Relaxed structures: I4/mmm In(101) on P42/mnm MoO2(101)

6 cells of In(101) on 2 of MoO2(101), with [1-3-1] along [10-1]; the film is strained by −1.4% and −2.3% in the plane and +3.1% along its normal. The learned potential PET-MAD placed the film on the substrate, for up to three pairs of terminations. DFT then relaxed up to 6 Å on each side of the interface, with the rest of the substrate held and the rest of the film rigid, and the same atoms of each slab alone.

The interface (In30Mo20O40), relaxed in r2SCAN+rVV10:
90
Lattice="0 5.6079 0 -9.8239 0 0 0 0 38.4" pbc="T T F"
O -8.702 1.42 7.266
O -3.791 1.42 7.266
O -8.486 4.228 7.267
O -3.574 4.228 7.267
Mo -7.523 2.648 8.004
Mo -2.611 2.648 8.004
Mo -9.663 5.453 8.004
Mo -4.751 5.453 8.004
O -6.268 1.129 8.464
O -1.356 1.129 8.464
O -6.011 3.932 8.463
O -1.099 3.932 8.463
O -8.743 0.258 9.617
O -3.831 0.258 9.617
O -8.448 3.062 9.615
O -3.536 3.062 9.615
Mo -7.304 1.494 10.177
Mo -2.392 1.494 10.177
Mo -4.974 4.297 10.174
Mo -0.062 4.297 10.174
O -5.9 2.633 10.935
O -0.988 2.633 10.935
O -6.377 5.438 10.936
O -1.465 5.438 10.936
O -8.349 1.468 11.964
O -3.437 1.468 11.964
O -8.839 4.268 11.965
O -3.927 4.268 11.965
Mo -4.912 2.611 12.71
Mo 0 2.611 12.71
Mo -7.368 5.415 12.71
Mo -2.456 5.415 12.71
O -5.978 1.032 13.267
O -1.061 1.03 13.27
O -6.307 3.834 13.27
O -1.39 3.836 13.267
O -8.423 0.234 14.341
O -3.508 0.245 14.342
O -8.768 3.037 14.341
O -3.859 3.049 14.343
Mo -4.947 1.48 14.917
Mo -0.021 1.463 14.921
Mo -7.346 4.267 14.921
Mo -2.421 4.284 14.917
O -6.429 2.575 15.643
O -1.509 2.579 15.616
O -5.859 5.383 15.615
O -0.938 5.378 15.643
O -8.847 1.46 16.695
O -3.928 1.49 16.682
O -8.345 4.263 16.695
O -3.44 4.295 16.682
Mo -2.44 2.446 17.463
Mo -7.368 2.484 17.523
Mo -4.929 5.25 17.464
Mo -0.001 5.287 17.523
O -6.259 0.952 17.9
O -1.363 0.989 17.912
O -6.005 3.795 17.912
O -1.11 3.755 17.901
In -7.817 0.377 19.68
In -9.381 3.183 19.685
In -3.318 3.809 19.949
In -4.058 1.005 19.953
In -1.041 0.44 20.418
In -6.337 3.239 20.421
In -6.255 0.539 22.337
In -1.144 3.346 22.338
In -2.996 0.783 23.054
In -4.403 3.588 23.059
In -9.395 0.464 23.188
In -7.829 3.268 23.184
In -9.433 2.562 25.81
In -6.158 2.562 25.81
In -2.884 2.562 25.81
In -7.795 5.366 25.81
In -4.521 5.366 25.81
In -1.246 5.366 25.81
In -7.773 1.634 28.544
In -4.498 1.634 28.544
In -1.224 1.634 28.544
In -9.41 4.438 28.544
In -6.135 4.438 28.544
In -2.861 4.438 28.544
In -9.389 0.717 31.303
In -6.114 0.717 31.303
In -2.84 0.717 31.303
In -7.752 3.521 31.303
In -4.477 3.521 31.303
In -1.202 3.521 31.303

The strained slab of I4/mmm In(101) alone (In30), relaxed in r2SCAN+rVV10:
30
Lattice="0 5.6079 0 -9.8239 0 0 0 0 24" pbc="T T F"
In -7.807 1.509 6.385
In -4.533 1.51 6.384
In -1.258 1.509 6.386
In -9.444 4.313 6.384
In -6.168 4.313 6.384
In -2.894 4.314 6.385
In -9.441 0.512 9.229
In -6.167 0.512 9.228
In -2.892 0.512 9.229
In -7.804 3.317 9.228
In -4.529 3.316 9.229
In -1.254 3.317 9.228
In -9.434 2.442 11.989
In -6.159 2.442 11.989
In -2.885 2.442 11.989
In -7.797 5.247 11.989
In -4.522 5.247 11.989
In -1.247 5.247 11.989
In -7.774 1.514 14.723
In -4.499 1.514 14.723
In -1.225 1.514 14.723
In -9.411 4.318 14.723
In -6.137 4.318 14.723
In -2.862 4.318 14.723
In -9.39 0.598 17.483
In -6.116 0.598 17.483
In -2.841 0.598 17.483
In -7.753 3.402 17.483
In -4.478 3.402 17.483
In -1.204 3.402 17.483
